Relaxed structures from a DFT study of CO adsorbed on Co/Si-terminated CoSi(100)

They can include metastable forms and reference structures, such as a clean host or a free molecule. Learned potentials proposed many of the starting structures, and made any amorphous part.

A slab (CCo48OSi48), relaxed in rev-vdW-DF2 with the first 48 atoms held:
98
Lattice="12.4992 0 0 -3.1248 9.3744 0 0 0 22.5" pbc="T T F"
Co 0 2.219 6
Co 6.25 2.219 6
Co 3.125 5.344 6
Co 9.374 5.344 6
Co 0 8.469 6
Co 6.25 8.469 6
Si 0.983 0 6.055
Si 7.232 0 6.055
Si 4.107 3.125 6.055
Si 10.357 3.125 6.055
Si 0.983 6.25 6.055
Si 7.232 6.25 6.055
Si 4.687 0.58 6.874
Si 10.937 0.58 6.874
Co 2.468 1.562 6.929
Co 8.718 1.562 6.929
Si 1.562 3.704 6.874
Si 7.812 3.704 6.874
Co -0.657 4.687 6.929
Co 5.593 4.687 6.929
Si -1.562 6.829 6.874
Si 4.687 6.829 6.874
Co 2.468 7.812 6.929
Co 8.718 7.812 6.929
Co 4.687 2.468 8.21
Co 10.937 2.468 8.21
Co 1.562 5.593 8.21
Co 7.812 5.593 8.21
Co -1.562 8.718 8.21
Co 4.687 8.718 8.21
Si 0.58 1.562 8.264
Si 6.829 1.562 8.264
Si 3.704 4.687 8.264
Si 9.954 4.687 8.264
Si 0.58 7.812 8.264
Si 6.829 7.812 8.264
Co 5.344 0 9.139
Co 11.594 0 9.139
Si 3.125 0.983 9.084
Si 9.374 0.983 9.084
Co 2.219 3.125 9.139
Co 8.469 3.125 9.139
Si 0 4.107 9.084
Si 6.25 4.107 9.084
Co -0.906 6.25 9.139
Co 5.344 6.25 9.139
Si 3.125 7.232 9.084
Si 9.374 7.232 9.084
Co 0.01 2.214 10.421
Co 6.264 2.214 10.424
Co 3.14 5.342 10.421
Co 9.386 5.34 10.428
Co 0.012 8.479 10.432
Co 6.262 8.467 10.427
Si 0.984 0.003 10.501
Si 4.109 3.129 10.49
Si 10.357 3.119 10.494
Si 0.985 6.25 10.485
Si 7.232 6.249 10.493
Si 4.111 9.373 10.494
Si 4.704 0.566 11.301
Si 10.946 0.571 11.305
Co 8.742 1.536 11.316
Si 1.575 3.697 11.301
Si 7.817 3.692 11.305
Co -0.646 4.664 11.3
Co 5.61 4.661 11.307
Si -1.557 6.821 11.306
Si 4.695 6.817 11.304
Co 2.485 7.78 11.311
Co 8.735 7.786 11.313
Co 2.468 1.568 11.353
Co 4.737 2.481 12.595
Co 10.998 2.494 12.625
Co 1.603 5.587 12.596
Co 7.854 5.613 12.609
Co -1.512 8.733 12.621
Co 4.731 8.736 12.611
Si 6.859 1.543 12.844
Si 9.974 4.673 12.834
Si 0.619 7.774 12.844
Si 6.856 7.792 12.847
Si 0.61 1.529 12.857
Si 3.733 4.654 12.852
Co 8.461 3.071 13.411
Si 0.074 4.076 13.443
Co -0.911 6.19 13.418
Co 5.329 6.194 13.408
Co 2.219 9.312 13.406
Co 8.461 9.32 13.408
Si 3.243 0.909 13.468
Si 9.474 0.944 13.475
Co 2.252 3.014 13.55
Si 6.341 4.07 13.472
Si 3.22 7.179 13.47
Si 9.469 7.192 13.475
C 2.311 3.112 15.298
O 2.357 3.192 16.451

A slab (CCo48OSi48), relaxed in rev-vdW-DF2 with the first 48 atoms held:
98
Lattice="12.4992 0 0 -3.1248 9.3744 0 0 0 22.5" pbc="T T F"
Co 0 2.219 6
Co 6.25 2.219 6
Co 3.125 5.344 6
Co 9.374 5.344 6
Co 0 8.469 6
Co 6.25 8.469 6
Si 0.983 0 6.055
Si 7.232 0 6.055
Si 4.107 3.125 6.055
Si 10.357 3.125 6.055
Si 0.983 6.25 6.055
Si 7.232 6.25 6.055
Si 4.687 0.58 6.874
Si 10.937 0.58 6.874
Co 2.468 1.562 6.929
Co 8.718 1.562 6.929
Si 1.562 3.704 6.874
Si 7.812 3.704 6.874
Co -0.657 4.687 6.929
Co 5.593 4.687 6.929
Si -1.562 6.829 6.874
Si 4.687 6.829 6.874
Co 2.468 7.812 6.929
Co 8.718 7.812 6.929
Co 4.687 2.468 8.21
Co 10.937 2.468 8.21
Co 1.562 5.593 8.21
Co 7.812 5.593 8.21
Co -1.562 8.718 8.21
Co 4.687 8.718 8.21
Si 0.58 1.562 8.264
Si 6.829 1.562 8.264
Si 3.704 4.687 8.264
Si 9.954 4.687 8.264
Si 0.58 7.812 8.264
Si 6.829 7.812 8.264
Co 5.344 0 9.139
Co 11.594 0 9.139
Si 3.125 0.983 9.084
Si 9.374 0.983 9.084
Co 2.219 3.125 9.139
Co 8.469 3.125 9.139
Si 0 4.107 9.084
Si 6.25 4.107 9.084
Co -0.906 6.25 9.139
Co 5.344 6.25 9.139
Si 3.125 7.232 9.084
Si 9.374 7.232 9.084
Co 0.015 2.214 10.424
Co 6.259 2.214 10.421
Co 3.136 5.34 10.428
Co 9.39 5.342 10.421
Co 0.013 8.467 10.427
Co 6.262 8.479 10.432
Si 7.234 0.004 10.501
Si 4.108 3.119 10.494
Si 10.359 3.129 10.49
Si 0.983 6.249 10.493
Si 7.235 6.25 10.485
Si -2.139 9.373 10.494
Si 4.696 0.571 11.305
Si 10.954 0.567 11.301
Co 2.492 1.537 11.316
Si 1.567 3.693 11.305
Si 7.825 3.698 11.301
Co -0.639 4.661 11.308
Co 5.604 4.664 11.3
Si -1.555 6.817 11.304
Si 4.692 6.821 11.306
Co 2.486 7.786 11.313
Co 8.735 7.78 11.311
Co 8.718 1.568 11.353
Co 4.748 2.494 12.625
Co 10.987 2.481 12.595
Co 1.604 5.613 12.609
Co 7.852 5.588 12.596
Co -1.518 8.736 12.611
Co 4.737 8.734 12.621
Si 0.61 1.543 12.844
Si 3.725 4.673 12.834
Si 0.606 7.793 12.847
Si 6.868 7.774 12.844
Si 6.859 1.53 12.857
Si 9.982 4.655 12.852
Co 2.211 3.071 13.411
Si 6.323 4.076 13.443
Co -0.92 6.194 13.408
Co 5.338 6.191 13.418
Co 2.211 9.321 13.408
Co 8.469 9.313 13.406
Si 3.225 0.944 13.475
Si 9.493 0.91 13.469
Si 0.091 4.071 13.473
Si 3.219 7.192 13.475
Si 9.47 7.18 13.47
Co 8.502 3.015 13.55
C 8.558 3.113 15.298
O 8.602 3.195 16.451

A slab (CCo48OSi48), relaxed in rev-vdW-DF2 with the first 48 atoms held:
98
Lattice="12.4992 0 0 -3.1248 9.3744 0 0 0 22.5" pbc="T T F"
Co 0 2.219 6
Co 6.25 2.219 6
Co 3.125 5.344 6
Co 9.374 5.344 6
Co 0 8.469 6
Co 6.25 8.469 6
Si 0.983 0 6.055
Si 7.232 0 6.055
Si 4.107 3.125 6.055
Si 10.357 3.125 6.055
Si 0.983 6.25 6.055
Si 7.232 6.25 6.055
Si 4.687 0.58 6.874
Si 10.937 0.58 6.874
Co 2.468 1.562 6.929
Co 8.718 1.562 6.929
Si 1.562 3.704 6.874
Si 7.812 3.704 6.874
Co -0.657 4.687 6.929
Co 5.593 4.687 6.929
Si -1.562 6.829 6.874
Si 4.687 6.829 6.874
Co 2.468 7.812 6.929
Co 8.718 7.812 6.929
Co 4.687 2.468 8.21
Co 10.937 2.468 8.21
Co 1.562 5.593 8.21
Co 7.812 5.593 8.21
Co -1.562 8.718 8.21
Co 4.687 8.718 8.21
Si 0.58 1.562 8.264
Si 6.829 1.562 8.264
Si 3.704 4.687 8.264
Si 9.954 4.687 8.264
Si 0.58 7.812 8.264
Si 6.829 7.812 8.264
Co 5.344 0 9.139
Co 11.594 0 9.139
Si 3.125 0.983 9.084
Si 9.374 0.983 9.084
Co 2.219 3.125 9.139
Co 8.469 3.125 9.139
Si 0 4.107 9.084
Si 6.25 4.107 9.084
Co -0.906 6.25 9.139
Co 5.344 6.25 9.139
Si 3.125 7.232 9.084
Si 9.374 7.232 9.084
Co 0.012 2.229 10.432
Co 6.262 2.217 10.427
Co 3.139 5.338 10.424
Co 9.384 5.339 10.421
Co 0.015 8.466 10.421
Co 6.261 8.465 10.428
Si 0.985 0 10.485
Si 4.111 3.123 10.494
Si 10.359 3.128 10.5
Si 7.232 6.243 10.494
Si 0.984 6.254 10.49
Si 4.107 9.373 10.493
Si 4.694 0.567 11.304
Si 10.942 0.571 11.306
Co 2.485 1.531 11.311
Co 8.735 1.536 11.313
Si 1.579 3.691 11.301
Si 7.821 3.695 11.305
Co 5.617 4.661 11.316
Si -1.55 6.822 11.301
Si 4.692 6.817 11.305
Co 2.485 7.786 11.308
Co 8.728 7.788 11.299
Co -0.657 4.692 11.352
Co 4.731 2.486 12.611
Co 10.986 2.484 12.621
Co 1.611 5.605 12.596
Co 7.872 5.619 12.625
Co -1.522 8.712 12.596
Co 4.729 8.737 12.609
Si 0.618 1.524 12.844
Si 6.855 1.542 12.847
Si 3.734 4.668 12.844
Si 6.849 7.798 12.834
Si 9.983 4.654 12.856
Si 0.607 7.779 12.854
Co 2.219 3.063 13.406
Co 8.46 3.071 13.408
Co 5.335 6.196 13.411
Si 9.447 7.201 13.442
Co 2.204 9.318 13.408
Co 8.463 9.315 13.418
Si 3.22 0.93 13.47
Si 9.468 0.942 13.475
Si 0.118 4.034 13.468
Si 6.349 4.068 13.475
Si 3.215 7.195 13.473
Co -0.875 6.138 13.551
C -0.832 6.231 15.299
O -0.802 6.308 16.453
